Relaxed structures from a DFT study of Mo on Ir's site at the 1/2⟨110⟩ edge dislocation in Ir (Fm-3m)

They can include metastable forms and reference structures, such as a clean host or a free molecule. Learned potentials proposed many of the starting structures, and made any amorphous part.

The defect in the dipole's cell (Ir743Mo), relaxed in PBEsol with the first 506 atoms held:
744
Lattice="42.242 0 0 0.0701 26.5451 2.3458 0 0 9.383" pbc="T T T"
Ir 19.674 1.133 0.743
Ir 2.668 1.22 0.73
Ir 16.853 1.278 0.72
Ir 5.489 1.352 0.706
Ir 8.315 1.439 0.677
Ir 11.181 1.449 0.669
Ir 14.026 1.4 0.69
Ir 28.224 7.383 0.734
Ir 30.926 7.353 0.733
Ir 33.63 7.372 0.733
Ir 36.332 7.435 0.734
Ir 25.526 7.457 0.736
Ir 39.026 7.532 0.736
Ir 22.84 7.565 0.741
Ir 41.702 7.654 0.747
Ir 39.303 0.955 0.769
Ir 42.103 1.085 0.75
Ir 20.177 7.7 0.76
Ir 2.107 7.796 0.775
Ir 17.555 7.863 0.803
Ir 4.707 7.96 0.83
Ir 7.276 8.044 0.896
Ir 9.841 8.022 0.949
Ir 12.414 8.031 0.931
Ir 14.977 8.009 0.867
Ir 6.8 3.602 1.431
Ir 9.733 3.622 1.377
Ir 12.665 3.618 1.392
Ir 37.836 3.08 1.538
Ir 21.181 3.238 1.515
Ir 40.616 3.198 1.523
Ir 1.162 3.329 1.503
Ir 18.383 3.382 1.49
Ir 3.962 3.468 1.474
Ir 15.565 3.534 1.456
Ir 26.924 9.634 1.507
Ir 29.598 9.582 1.502
Ir 32.273 9.576 1.502
Ir 34.949 9.616 1.505
Ir 24.257 9.728 1.515
Ir 37.622 9.698 1.511
Ir 40.283 9.813 1.522
Ir 0.686 9.95 1.541
Ir 21.604 9.854 1.529
Ir 40.096 16.521 1.542
Ir 35.063 2.984 1.55
Ir 18.97 10.005 1.554
Ir 3.313 10.1 1.57
Ir 5.931 10.223 1.606
Ir 13.737 10.248 1.623
Ir 16.351 10.158 1.589
Ir 8.541 10.271 1.633
Ir 11.137 10.272 1.638
Ir 0.492 16.664 1.564
Ir 3.149 16.787 1.577
Ir 16.514 16.827 1.579
Ir 5.818 16.881 1.584
Ir 8.494 16.936 1.588
Ir 11.169 16.945 1.59
Ir 13.844 16.908 1.586
Ir 8.284 5.759 2.011
Ir 11.192 5.761 1.983
Ir 14.15 5.728 2.069
Ir 17.116 5.632 2.23
Ir 5.264 5.703 2.182
Ir 30.916 5.138 2.314
Ir 25.435 5.249 2.306
Ir 28.178 5.171 2.312
Ir 33.652 5.159 2.313
Ir 36.393 5.227 2.308
Ir 39.138 5.327 2.3
Ir 22.684 5.359 2.296
Ir 41.892 5.447 2.288
Ir 19.923 5.49 2.277
Ir 2.424 5.579 2.26
Ir 36.253 11.873 2.282
Ir 38.904 11.98 2.296
Ir 41.544 12.115 2.315
Ir 20.355 12.164 2.323
Ir 1.937 12.261 2.339
Ir 41.312 18.822 2.337
Ir 40.864 25.39 2.347
Ir 1.424 25.523 2.329
Ir 4.221 25.648 2.309
Ir 18.241 25.573 2.321
Ir 7.017 25.749 2.291
Ir 15.44 25.696 2.301
Ir 9.823 25.798 2.282
Ir 12.638 25.779 2.285
Ir 17.726 12.317 2.352
Ir 4.569 12.395 2.368
Ir 15.094 12.433 2.383
Ir 7.204 12.476 2.398
Ir 9.835 12.503 2.415
Ir 12.462 12.49 2.409
Ir 1.739 18.95 2.353
Ir 4.428 19.056 2.357
Ir 7.128 19.131 2.358
Ir 15.235 19.091 2.356
Ir 9.832 19.166 2.358
Ir 12.534 19.152 2.358
Ir 38.052 25.254 2.368
Ir 6.901 1.404 3.036
Ir 12.611 1.437 3.022
Ir 9.741 1.451 3.015
Ir 37.904 0.892 3.124
Ir 40.702 1.019 3.105
Ir 1.263 1.153 3.086
Ir 18.266 1.205 3.077
Ir 4.078 1.289 3.065
Ir 15.44 1.345 3.052
Ir 26.874 7.415 3.08
Ir 29.575 7.362 3.079
Ir 32.278 7.357 3.079
Ir 34.981 7.399 3.079
Ir 24.181 7.507 3.083
Ir 37.68 7.48 3.08
Ir 21.505 7.63 3.094
Ir 40.367 7.59 3.086
Ir 0.788 7.722 3.104
Ir 18.86 7.777 3.123
Ir 3.413 7.877 3.145
Ir 37.529 14.145 3.074
Ir 40.161 14.284 3.102
Ir 0.554 14.429 3.126
Ir 19.109 14.479 3.132
Ir 3.196 14.561 3.144
Ir 16.465 14.604 3.149
Ir 0.226 21.094 3.146
Ir 2.979 21.211 3.135
Ir 5.723 21.307 3.128
Ir 13.938 21.339 3.125
Ir 16.682 21.254 3.132
Ir 8.463 21.368 3.123
Ir 11.2 21.38 3.123
Ir 16.264 7.949 3.179
Ir 5.994 8.019 3.209
Ir 13.695 8.034 3.247
Ir 5.849 14.661 3.157
Ir 8.505 14.715 3.168
Ir 11.159 14.723 3.171
Ir 13.813 14.687 3.163
Ir 39.701 20.963 3.17
Ir 8.557 8.041 3.273
Ir 11.129 8.018 3.297
Ir 8.262 3.624 3.741
Ir 11.193 3.619 3.722
Ir 19.783 3.308 3.849
Ir 2.56 3.398 3.836
Ir 5.374 3.54 3.803
Ir 16.979 3.456 3.82
Ir 14.134 3.597 3.773
Ir 28.261 9.602 3.85
Ir 30.936 9.573 3.847
Ir 33.611 9.59 3.849
Ir 36.449 3.028 3.89
Ir 39.225 3.137 3.877
Ir 42.009 3.262 3.859
Ir 25.59 9.676 3.856
Ir 36.286 9.652 3.853
Ir 22.928 9.787 3.867
Ir 38.954 9.752 3.861
Ir 20.285 9.927 3.886
Ir 41.608 9.879 3.876
Ir 2.001 10.024 3.9
Ir 17.659 10.085 3.916
Ir 4.623 10.17 3.934
Ir 38.783 16.446 3.872
Ir 41.413 16.594 3.9
Ir 1.818 16.728 3.917
Ir 4.482 16.838 3.927
Ir 17.845 16.773 3.92
Ir 7.156 16.914 3.933
Ir 9.832 16.946 3.935
Ir 12.507 16.933 3.934
Ir 15.18 16.873 3.929
Ir 40.962 23.214 3.93
Ir 1.507 23.342 3.911
Ir 4.286 23.459 3.897
Ir 7.058 23.548 3.886
Ir 15.374 23.501 3.892
Ir 9.83 23.593 3.882
Ir 12.601 23.575 3.884
Ir 15.043 10.213 3.953
Ir 7.238 10.257 3.968
Ir 9.84 10.274 3.984
Ir 12.435 10.265 3.979
Ir 9.744 5.763 4.33
Ir 6.777 5.737 4.43
Ir 12.648 5.752 4.35
Ir 15.676 5.691 4.517
Ir 24.061 5.301 4.647
Ir 37.765 5.274 4.65
Ir 21.305 5.423 4.634
Ir 40.514 5.385 4.641
Ir 1.031 5.513 4.623
Ir 3.833 5.646 4.58
Ir 18.526 5.561 4.604
Ir 34.925 11.836 4.621
Ir 37.58 11.921 4.634
Ir 5.619 25.703 4.646
Ir 14.04 25.745 4.637
Ir 8.418 25.781 4.63
Ir 11.232 25.798 4.628
Ir 29.547 5.148 4.66
Ir 32.284 5.142 4.66
Ir 26.807 5.205 4.655
Ir 35.022 5.188 4.657
Ir 40.225 12.045 4.651
Ir 0.62 12.187 4.672
Ir 19.04 12.241 4.683
Ir 3.253 12.332 4.699
Ir 5.886 12.443 4.729
Ir 16.41 12.382 4.713
Ir 13.778 12.468 4.744
Ir 39.99 18.75 4.668
Ir 0.401 18.888 4.692
Ir 3.081 19.006 4.701
Ir 16.582 19.046 4.701
Ir 5.777 19.098 4.703
Ir 13.885 19.127 4.703
Ir 8.48 19.154 4.704
Ir 11.183 19.165 4.704
Ir 39.46 25.323 4.703
Ir 42.266 25.457 4.684
Ir 2.823 25.587 4.665
Ir 16.84 25.638 4.656
Ir 8.52 12.495 4.755
Ir 11.148 12.501 4.761
Ir 19.675 1.132 5.434
Ir 42.103 1.085 5.442
Ir 2.668 1.22 5.422
Ir 16.853 1.279 5.411
Ir 5.489 1.353 5.398
Ir 8.315 1.439 5.369
Ir 11.181 1.449 5.36
Ir 14.027 1.4 5.381
Ir 28.224 7.383 5.425
Ir 30.926 7.353 5.424
Ir 33.63 7.372 5.425
Ir 36.332 7.435 5.425
Ir 25.526 7.457 5.427
Ir 39.026 7.532 5.428
Ir 22.84 7.565 5.433
Ir 41.702 7.653 5.439
Ir 38.845 14.211 5.434
Ir 39.303 0.955 5.46
Ir 20.177 7.7 5.451
Ir 2.107 7.796 5.467
Ir 17.555 7.863 5.494
Ir 4.706 7.96 5.521
Ir 41.478 14.357 5.46
Ir 1.874 14.498 5.481
Ir 17.789 14.546 5.487
Ir 4.521 14.617 5.497
Ir 7.177 14.694 5.509
Ir 9.832 14.725 5.517
Ir 12.485 14.711 5.514
Ir 15.139 14.652 5.502
Ir 41.089 21.03 5.501
Ir 1.604 21.155 5.486
Ir 4.352 21.263 5.477
Ir 7.094 21.343 5.471
Ir 15.309 21.3 5.474
Ir 9.832 21.38 5.468
Ir 12.568 21.366 5.469
Ir 7.276 8.044 5.588
Ir 9.841 8.022 5.641
Ir 12.414 8.031 5.622
Ir 14.977 8.009 5.559
Ir 15.564 3.534 6.148
Ir 6.8 3.602 6.122
Ir 9.733 3.622 6.068
Ir 12.665 3.618 6.084
Ir 35.063 2.984 6.241
Ir 37.836 3.08 6.229
Ir 21.181 3.238 6.207
Ir 40.616 3.198 6.214
Ir 1.162 3.329 6.194
Ir 18.384 3.381 6.181
Ir 3.962 3.468 6.166
Ir 26.924 9.634 6.198
Ir 29.598 9.582 6.194
Ir 32.273 9.576 6.193
Ir 34.949 9.616 6.197
Ir 24.257 9.728 6.206
Ir 37.622 9.698 6.203
Ir 40.283 9.813 6.213
Ir 0.686 9.95 6.232
Ir 21.604 9.854 6.221
Ir 18.97 10.005 6.245
Ir 40.096 16.521 6.234
Ir 2.897 23.403 6.249
Ir 16.763 23.449 6.244
Ir 5.673 23.508 6.236
Ir 13.988 23.544 6.232
Ir 8.444 23.577 6.229
Ir 11.215 23.592 6.228
Ir 3.313 10.1 6.262
Ir 5.931 10.223 6.298
Ir 13.737 10.248 6.314
Ir 16.351 10.158 6.28
Ir 8.541 10.271 6.324
Ir 11.137 10.272 6.33
Ir 0.492 16.664 6.256
Ir 3.149 16.787 6.269
Ir 16.514 16.827 6.271
Ir 5.818 16.881 6.276
Ir 8.494 16.936 6.28
Ir 11.169 16.945 6.281
Ir 13.844 16.908 6.277
Ir 39.565 23.145 6.288
Ir 0.115 23.28 6.266
Ir 8.284 5.759 6.702
Ir 11.192 5.761 6.675
Ir 14.15 5.728 6.76
Ir 17.116 5.632 6.922
Ir 5.264 5.703 6.873
Ir 30.916 5.138 7.006
Ir 25.435 5.249 6.998
Ir 28.178 5.17 7.004
Ir 33.652 5.159 7.005
Ir 36.393 5.227 7
Ir 39.138 5.327 6.992
Ir 22.684 5.359 6.987
Ir 41.892 5.447 6.98
Ir 19.923 5.49 6.968
Ir 2.424 5.579 6.952
Ir 36.253 11.873 6.973
Ir 38.904 11.98 6.988
Ir 41.544 12.115 7.006
Ir 20.355 12.164 7.015
Ir 1.936 12.261 7.031
Ir 17.726 12.317 7.043
Ir 41.312 18.822 7.029
Ir 1.739 18.95 7.044
Ir 4.428 19.056 7.048
Ir 7.128 19.131 7.049
Ir 15.235 19.091 7.048
Ir 9.832 19.166 7.05
Ir 12.534 19.152 7.049
Ir 40.864 25.39 7.039
Ir 1.424 25.523 7.02
Ir 4.221 25.648 7.001
Ir 18.241 25.573 7.013
Ir 7.017 25.749 6.983
Ir 15.441 25.696 6.992
Ir 9.823 25.798 6.973
Ir 12.638 25.779 6.977
Ir 4.569 12.395 7.059
Ir 15.094 12.433 7.075
Ir 7.204 12.476 7.089
Ir 9.835 12.503 7.106
Ir 12.462 12.49 7.101
Ir 38.052 25.254 7.06
Ir 15.44 1.345 7.743
Ir 6.901 1.405 7.728
Ir 12.611 1.437 7.714
Ir 9.741 1.451 7.706
Ir 37.904 0.892 7.816
Ir 40.702 1.019 7.797
Ir 1.264 1.153 7.778
Ir 18.266 1.205 7.769
Ir 4.078 1.289 7.756
Ir 26.874 7.415 7.772
Ir 29.575 7.362 7.77
Ir 32.278 7.357 7.77
Ir 34.981 7.399 7.771
Ir 24.181 7.507 7.775
Ir 37.68 7.48 7.772
Ir 21.505 7.63 7.786
Ir 40.367 7.59 7.777
Ir 0.788 7.722 7.796
Ir 18.86 7.777 7.815
Ir 3.413 7.877 7.837
Ir 37.529 14.145 7.766
Ir 40.161 14.284 7.794
Ir 0.554 14.429 7.817
Ir 19.109 14.479 7.824
Ir 3.196 14.561 7.835
Ir 16.465 14.604 7.841
Ir 5.849 14.661 7.849
Ir 0.226 21.094 7.838
Ir 2.979 21.211 7.827
Ir 5.723 21.307 7.819
Ir 13.938 21.339 7.817
Ir 16.682 21.254 7.824
Ir 8.463 21.368 7.815
Ir 11.2 21.38 7.814
Ir 16.264 7.949 7.87
Ir 5.994 8.019 7.9
Ir 13.695 8.034 7.938
Ir 8.505 14.715 7.86
Ir 11.159 14.723 7.863
Ir 13.813 14.687 7.855
Ir 39.701 20.963 7.862
Ir 8.558 8.041 7.964
Ir 11.129 8.018 7.988
Ir 8.262 3.625 8.433
Ir 11.194 3.619 8.413
Ir 19.783 3.308 8.541
Ir 2.56 3.398 8.527
Ir 5.374 3.54 8.494
Ir 16.979 3.456 8.511
Ir 14.134 3.597 8.465
Ir 28.261 9.602 8.542
Ir 30.935 9.573 8.539
Ir 33.611 9.59 8.54
Ir 25.59 9.676 8.547
Ir 36.286 9.652 8.545
Ir 36.449 3.028 8.582
Ir 39.225 3.137 8.568
Ir 42.009 3.262 8.551
Ir 22.928 9.787 8.558
Ir 38.954 9.752 8.553
Ir 20.285 9.927 8.577
Ir 41.608 9.879 8.567
Ir 2.001 10.024 8.591
Ir 17.659 10.085 8.608
Ir 4.623 10.17 8.625
Ir 15.043 10.213 8.644
Ir 38.783 16.446 8.564
Ir 41.413 16.594 8.592
Ir 1.818 16.728 8.609
Ir 4.482 16.838 8.619
Ir 17.845 16.773 8.612
Ir 7.156 16.914 8.624
Ir 9.832 16.946 8.627
Ir 12.507 16.933 8.625
Ir 15.18 16.873 8.62
Ir 40.962 23.214 8.622
Ir 1.507 23.342 8.603
Ir 4.286 23.459 8.588
Ir 7.058 23.548 8.577
Ir 15.374 23.501 8.583
Ir 9.83 23.593 8.574
Ir 12.601 23.575 8.575
Ir 7.238 10.257 8.659
Ir 9.84 10.274 8.675
Ir 12.435 10.265 8.671
Ir 9.744 5.764 9.022
Ir 12.648 5.752 9.041
Ir 6.776 5.737 9.122
Ir 15.676 5.691 9.209
Ir 26.807 5.205 9.347
Ir 35.022 5.188 9.348
Ir 24.061 5.301 9.339
Ir 37.765 5.274 9.342
Ir 21.305 5.423 9.326
Ir 40.515 5.385 9.332
Ir 1.031 5.513 9.315
Ir 3.833 5.646 9.271
Ir 18.526 5.561 9.295
Ir 34.925 11.836 9.313
Ir 37.58 11.921 9.326
Ir 40.225 12.045 9.342
Ir 16.84 25.638 9.348
Ir 5.619 25.703 9.337
Ir 14.04 25.745 9.329
Ir 8.418 25.781 9.322
Ir 11.232 25.798 9.319
Ir 29.547 5.148 9.351
Ir 32.284 5.142 9.352
Ir 0.62 12.187 9.363
Ir 19.04 12.241 9.374
Ir 3.253 12.332 9.39
Ir 5.886 12.443 9.421
Ir 16.41 12.382 9.404
Ir 8.52 12.495 9.446
Ir 13.777 12.468 9.436
Ir 39.99 18.75 9.36
Ir 0.401 18.888 9.384
Ir 3.081 19.006 9.393
Ir 16.582 19.046 9.392
Ir 5.777 19.098 9.395
Ir 13.885 19.127 9.395
Ir 8.48 19.154 9.395
Ir 11.183 19.165 9.395
Ir 39.46 25.323 9.395
Ir 42.266 25.457 9.375
Ir 2.823 25.587 9.356
Ir 11.148 12.501 9.452
Ir 38.845 14.211 10.126
Ir 41.478 14.357 10.152
Ir 1.874 14.498 10.172
Ir 17.789 14.546 10.179
Ir 4.521 14.617 10.188
Ir 7.177 14.694 10.201
Ir 9.832 14.725 10.209
Ir 12.485 14.711 10.206
Ir 15.139 14.652 10.194
Ir 41.089 21.03 10.192
Ir 1.604 21.155 10.178
Ir 4.352 21.263 10.168
Ir 7.094 21.343 10.162
Ir 15.309 21.3 10.166
Ir 9.832 21.38 10.16
Ir 12.568 21.366 10.161
Ir 2.897 23.403 10.941
Ir 16.763 23.449 10.936
Ir 5.673 23.508 10.928
Ir 13.988 23.544 10.924
Ir 8.444 23.577 10.92
Ir 11.215 23.592 10.92
Ir 39.565 23.145 10.979
Ir 0.115 23.28 10.957
Ir 30.899 0.721 0.809
Ir 33.711 0.749 0.805
Ir 28.088 0.76 0.804
Ir 36.508 0.835 0.788
Ir 25.29 0.859 0.783
Ir 22.485 0.99 0.764
Ir 26.748 3.002 1.549
Ir 23.97 3.108 1.533
Ir 29.656 16.237 1.455
Ir 32.249 16.248 1.453
Ir 27.047 16.291 1.478
Ir 34.855 16.273 1.473
Ir 24.432 16.404 1.513
Ir 37.472 16.373 1.509
Ir 21.81 16.565 1.545
Ir 29.521 2.938 1.555
Ir 32.292 2.932 1.555
Ir 19.171 16.71 1.567
Ir 28.38 18.507 2.137
Ir 30.952 18.5 2.13
Ir 25.818 18.542 2.247
Ir 33.524 18.474 2.17
Ir 36.091 18.518 2.239
Ir 28.288 11.823 2.271
Ir 30.942 11.795 2.264
Ir 33.596 11.813 2.27
Ir 25.635 11.899 2.284
Ir 22.989 12.015 2.301
Ir 23.23 18.713 2.305
Ir 38.679 18.671 2.3
Ir 20.595 18.866 2.338
Ir 21.05 25.432 2.343
Ir 17.924 18.993 2.352
Ir 26.701 25.146 2.395
Ir 29.527 25.078 2.422
Ir 32.401 25.069 2.42
Ir 35.234 25.134 2.398
Ir 23.872 25.283 2.366
Ir 29.634 14.027 3.026
Ir 32.26 14.021 3.023
Ir 27.003 14.075 3.046
Ir 34.893 14.055 3.043
Ir 26.688 0.805 3.14
Ir 35.112 0.786 3.143
Ir 23.888 0.921 3.12
Ir 21.08 1.061 3.099
Ir 24.369 14.174 3.077
Ir 21.741 14.328 3.108
Ir 19.433 21.139 3.143
Ir 29.493 0.732 3.153
Ir 32.308 0.728 3.156
Ir 36.884 20.835 3.231
Ir 25.058 20.867 3.243
Ir 22.185 21.002 3.164
Mo 28.074 20.741 3.422
Ir 33.93 20.766 3.393
Ir 30.918 20.763 3.453
Ir 25.742 16.335 3.838
Ir 28.352 16.274 3.809
Ir 30.946 16.258 3.796
Ir 33.548 16.254 3.806
Ir 36.162 16.313 3.836
Ir 30.908 2.927 3.901
Ir 33.675 2.948 3.898
Ir 28.135 2.961 3.9
Ir 25.358 3.052 3.888
Ir 22.58 3.167 3.87
Ir 23.123 16.484 3.876
Ir 20.493 16.64 3.903
Ir 20.945 23.258 3.926
Ir 18.155 23.391 3.906
Ir 26.62 22.933 3.993
Ir 29.441 22.894 4.049
Ir 35.35 22.942 3.997
Ir 23.751 23.103 3.953
Ir 38.166 23.076 3.957
Ir 32.428 22.881 4.05
Ir 29.656 18.549 4.473
Ir 32.238 18.495 4.481
Ir 29.616 11.804 4.612
Ir 32.269 11.798 4.611
Ir 26.962 11.855 4.622
Ir 24.31 11.951 4.638
Ir 27.087 18.494 4.559
Ir 34.806 18.481 4.551
Ir 24.525 18.617 4.616
Ir 37.381 18.587 4.618
Ir 21.67 12.088 4.657
Ir 21.917 18.795 4.67
Ir 19.261 18.933 4.692
Ir 25.264 25.228 4.725
Ir 36.646 25.191 4.727
Ir 22.459 25.359 4.699
Ir 19.644 25.504 4.678
Ir 28.108 25.111 4.761
Ir 30.998 25.086 4.773
Ir 33.818 25.089 4.756
Ir 28.32 14.044 5.377
Ir 30.947 14.021 5.366
Ir 33.576 14.031 5.376
Ir 25.685 14.115 5.408
Ir 36.211 14.092 5.404
Ir 23.055 14.25 5.439
Ir 30.9 0.724 5.504
Ir 28.089 0.76 5.495
Ir 33.713 0.75 5.498
Ir 36.508 0.835 5.48
Ir 25.286 0.86 5.477
Ir 22.485 0.989 5.457
Ir 20.425 14.405 5.466
Ir 23.603 20.93 5.525
Ir 38.299 20.896 5.536
Ir 20.813 21.075 5.5
Ir 18.057 21.2 5.483
Ir 26.553 20.816 5.667
Ir 35.397 20.795 5.667
Ir 29.487 20.782 5.793
Ir 32.407 20.756 5.781
Ir 32.247 16.249 6.142
Ir 29.653 16.258 6.145
Ir 29.521 2.939 6.246
Ir 32.293 2.932 6.248
Ir 26.748 3.003 6.239
Ir 23.969 3.108 6.226
Ir 27.049 16.277 6.176
Ir 34.854 16.273 6.164
Ir 24.433 16.405 6.203
Ir 37.472 16.372 6.2
Ir 21.811 16.565 6.237
Ir 19.172 16.71 6.259
Ir 25.162 23.026 6.308
Ir 36.761 23.005 6.32
Ir 22.35 23.184 6.284
Ir 19.548 23.327 6.262
Ir 28.024 22.926 6.391
Ir 30.967 22.901 6.4
Ir 33.885 22.899 6.374
Ir 30.952 18.517 6.812
Ir 25.818 18.547 6.926
Ir 28.381 18.483 6.859
Ir 33.525 18.476 6.86
Ir 36.091 18.518 6.93
Ir 28.289 11.823 6.962
Ir 30.942 11.795 6.955
Ir 33.596 11.811 6.962
Ir 25.635 11.896 6.975
Ir 22.989 12.016 6.992
Ir 23.233 18.714 6.996
Ir 38.678 18.672 6.992
Ir 20.596 18.867 7.029
Ir 17.925 18.994 7.044
Ir 21.05 25.432 7.033
Ir 29.539 25.079 7.107
Ir 32.4 25.073 7.116
Ir 35.232 25.132 7.085
Ir 26.687 25.152 7.083
Ir 23.871 25.283 7.059
Ir 29.634 14.026 7.715
Ir 32.261 14.021 7.713
Ir 27.002 14.07 7.739
Ir 34.893 14.054 7.735
Ir 29.492 0.735 7.848
Ir 32.308 0.728 7.848
Ir 26.687 0.804 7.833
Ir 35.111 0.787 7.836
Ir 23.889 0.921 7.812
Ir 21.081 1.061 7.791
Ir 24.37 14.177 7.769
Ir 21.741 14.328 7.799
Ir 19.434 21.14 7.835
Ir 36.886 20.834 7.922
Ir 24.978 20.854 7.908
Ir 22.199 21.005 7.86
Ir 28.055 20.78 8.103
Ir 33.863 20.768 8.103
Ir 31.001 20.758 8.153
Ir 25.74 16.339 8.531
Ir 28.354 16.265 8.502
Ir 30.951 16.252 8.488
Ir 33.549 16.253 8.496
Ir 36.163 16.313 8.527
Ir 30.907 2.927 8.593
Ir 28.134 2.965 8.59
Ir 33.679 2.952 8.591
Ir 25.36 3.052 8.579
Ir 22.577 3.17 8.563
Ir 23.124 16.485 8.568
Ir 20.494 16.642 8.595
Ir 38.167 23.076 8.649
Ir 20.946 23.257 8.617
Ir 18.155 23.39 8.598
Ir 26.575 22.946 8.687
Ir 35.339 22.935 8.684
Ir 23.751 23.11 8.651
Ir 29.508 22.901 8.75
Ir 32.418 22.907 8.757
Ir 27.099 18.498 9.233
Ir 29.669 18.504 9.172
Ir 32.243 18.496 9.18
Ir 34.807 18.479 9.24
Ir 29.615 11.804 9.302
Ir 32.268 11.8 9.303
Ir 26.961 11.854 9.313
Ir 24.31 11.951 9.329
Ir 21.67 12.088 9.348
Ir 24.53 18.619 9.314
Ir 37.38 18.588 9.309
Ir 21.92 18.793 9.362
Ir 19.264 18.934 9.385
Ir 28.112 25.117 9.43
Ir 33.825 25.095 9.449
Ir 25.287 25.21 9.418
Ir 36.641 25.188 9.417
Ir 22.455 25.361 9.392
Ir 19.646 25.504 9.369
Ir 30.962 25.074 9.467
Ir 28.318 14.041 10.07
Ir 30.948 14.019 10.058
Ir 33.576 14.031 10.068
Ir 25.684 14.115 10.099
Ir 36.211 14.092 10.096
Ir 23.055 14.249 10.13
Ir 20.426 14.406 10.158
Ir 23.621 20.932 10.235
Ir 38.298 20.897 10.23
Ir 20.814 21.074 10.188
Ir 18.056 21.2 10.174
Ir 35.406 20.793 10.344
Ir 26.522 20.808 10.354
Ir 29.504 20.762 10.481
Ir 32.408 20.756 10.502
Ir 25.168 23.026 11.015
Ir 36.76 23.006 11.009
Ir 22.349 23.182 10.978
Ir 19.549 23.326 10.953
Ir 28.023 22.889 11.077
Ir 30.953 22.9 11.11
Ir 33.899 22.9 11.067
